Relaxed structures: Rh(111) on La2SiO5(100) (X1 oxyorthosilicate structure)

The metal film is strained to fit the substrate, and the learned potential PET-MAD placed it. DFT then relaxed the substrate's upper half and the film's two nearest planes, with the rest of the film rigid.

The substrate's slab alone (16 La, 40 O and 8 Si atoms), relaxed in r2SCAN+rVV10:
64
Lattice="0 7.0313 0 -14.9259 0 0 0 0 26.7903" pbc="T T F"
O -14.473 2.082 5.517
O -7.01 2.082 5.517
O -9.521 3.376 5.5
O -2.059 3.376 5.5
O -11.643 5.598 5.518
O -4.18 5.598 5.518
O -9.131 6.892 5.501
O -1.668 6.892 5.501
La -11.868 3.272 5.561
La -4.406 3.272 5.561
La -14.246 6.788 5.561
La -6.784 6.788 5.561
Si -8.054 3.193 6.141
Si -0.591 3.193 6.141
Si -10.6 6.709 6.142
Si -3.137 6.709 6.142
O -11.616 1.001 6.192
O -4.153 1.001 6.192
O -14.501 4.517 6.192
O -7.038 4.517 6.192
O -8.333 2.943 7.774
O -0.87 2.943 7.774
O -12.096 3.306 7.823
O -4.633 3.306 7.823
O -10.321 6.459 7.774
O -2.858 6.459 7.774
O -14.023 6.822 7.823
O -6.56 6.822 7.823
La -12.117 0.99 8.697
La -4.654 0.99 8.697
La -14.003 4.506 8.697
La -6.54 4.506 8.697
La -8.4 0.771 8.993
La -0.937 0.771 8.993
La -10.256 4.287 8.993
La -2.793 4.287 8.993
O -10.302 1.939 9.839
O -2.839 1.939 9.839
O -8.354 5.455 9.84
O -0.891 5.455 9.84
O -14.054 2.285 9.889
O -6.591 2.285 9.889
O -12.064 5.801 9.888
O -4.602 5.801 9.888
O -7.891 0.739 11.488
O -0.429 0.739 11.488
Si -14.332 2.057 11.528
Si -6.869 2.057 11.528
O -10.765 4.254 11.488
O -3.302 4.254 11.488
Si -11.788 5.573 11.527
Si -4.325 5.573 11.527
La -10.529 1.978 12.107
La -3.066 1.978 12.107
O -7.908 3.179 12.135
O -0.445 3.179 12.135
La -8.128 5.493 12.108
La -0.665 5.493 12.108
O -10.749 6.694 12.134
O -3.286 6.694 12.134
O -12.87 1.883 12.179
O -5.407 1.883 12.179
O -13.25 5.398 12.178
O -5.787 5.398 12.178

The strained film alone (68 Rh atoms), relaxed in r2SCAN+rVV10:
68
Lattice="0 7.0313 0 -14.9259 0 0 0 0 26.7903" pbc="T T F"
Rh -14.713 0.234 14.443
Rh -2.421 0.647 14.443
Rh -5.055 1.061 14.443
Rh -7.689 1.475 14.443
Rh -10.323 1.888 14.443
Rh -12.957 2.302 14.443
Rh -0.665 2.715 14.443
Rh -3.299 3.129 14.443
Rh -5.933 3.543 14.443
Rh -8.567 3.956 14.443
Rh -11.201 4.37 14.443
Rh -13.835 4.783 14.443
Rh -1.543 5.197 14.443
Rh -4.177 5.611 14.443
Rh -6.811 6.024 14.443
Rh -9.445 6.438 14.443
Rh -12.079 6.852 14.443
Rh -3.866 0.09 16.606
Rh -6.5 0.503 16.606
Rh -9.134 0.917 16.606
Rh -11.768 1.33 16.606
Rh -14.402 1.744 16.606
Rh -2.111 2.158 16.606
Rh -4.744 2.571 16.606
Rh -7.378 2.985 16.606
Rh -10.012 3.399 16.606
Rh -12.646 3.812 16.606
Rh -0.354 4.226 16.606
Rh -2.989 4.639 16.606
Rh -5.622 5.053 16.606
Rh -8.256 5.467 16.606
Rh -10.89 5.88 16.606
Rh -13.524 6.294 16.606
Rh -1.232 6.707 16.606
Rh -10.577 0.36 18.767
Rh -13.211 0.773 18.767
Rh -0.919 1.187 18.767
Rh -3.553 1.6 18.767
Rh -6.187 2.014 18.767
Rh -8.821 2.428 18.767
Rh -11.455 2.841 18.767
Rh -14.089 3.255 18.767
Rh -1.797 3.668 18.767
Rh -4.431 4.082 18.767
Rh -7.065 4.496 18.767
Rh -9.699 4.909 18.767
Rh -12.333 5.323 18.767
Rh -0.041 5.737 18.767
Rh -2.675 6.15 18.767
Rh -5.309 6.564 18.767
Rh -7.943 6.977 18.767
Rh -14.674 0.222 20.954
Rh -2.382 0.635 20.954
Rh -5.016 1.049 20.954
Rh -7.65 1.463 20.954
Rh -10.284 1.876 20.954
Rh -12.918 2.29 20.954
Rh -0.626 2.703 20.954
Rh -3.26 3.117 20.954
Rh -5.894 3.531 20.954
Rh -8.528 3.944 20.954
Rh -11.162 4.358 20.954
Rh -13.796 4.771 20.954
Rh -1.504 5.185 20.954
Rh -4.138 5.599 20.954
Rh -6.772 6.012 20.954
Rh -9.406 6.426 20.954
Rh -12.04 6.84 20.954
